Relaxed structures from a DFT study of gaseous TiF2; name: titanium difluoride

They can include metastable forms and fragments. An ion may have rearranged or come apart. Learned potentials proposed many of the starting structures.

The neutral form of TiF2 (2 F and 1 Ti atoms, triplet), relaxed in ωB97X-D3(BJ):
3
pbc="F F F"
Ti -0.109 -0.328 0.2
F 1.643 -0.001 0.497
F -1.534 0.329 -0.698

The cation of TiF2 (2 F and 1 Ti atoms, charge +1, doublet), relaxed in ωB97X-D3(BJ):
3
pbc="F F F"
Ti -0.146 -0.369 0.235
F 1.515 0.002 0.492
F -1.369 0.367 -0.727

The anion of TiF2 (2 F and 1 Ti atoms, charge -1, doublet), relaxed in ωB97X-D3(BJ):
3
pbc="F F F"
Ti -0.007 0.014 0.019
F 1.671 -0.215 0.781
F -1.664 0.202 -0.801
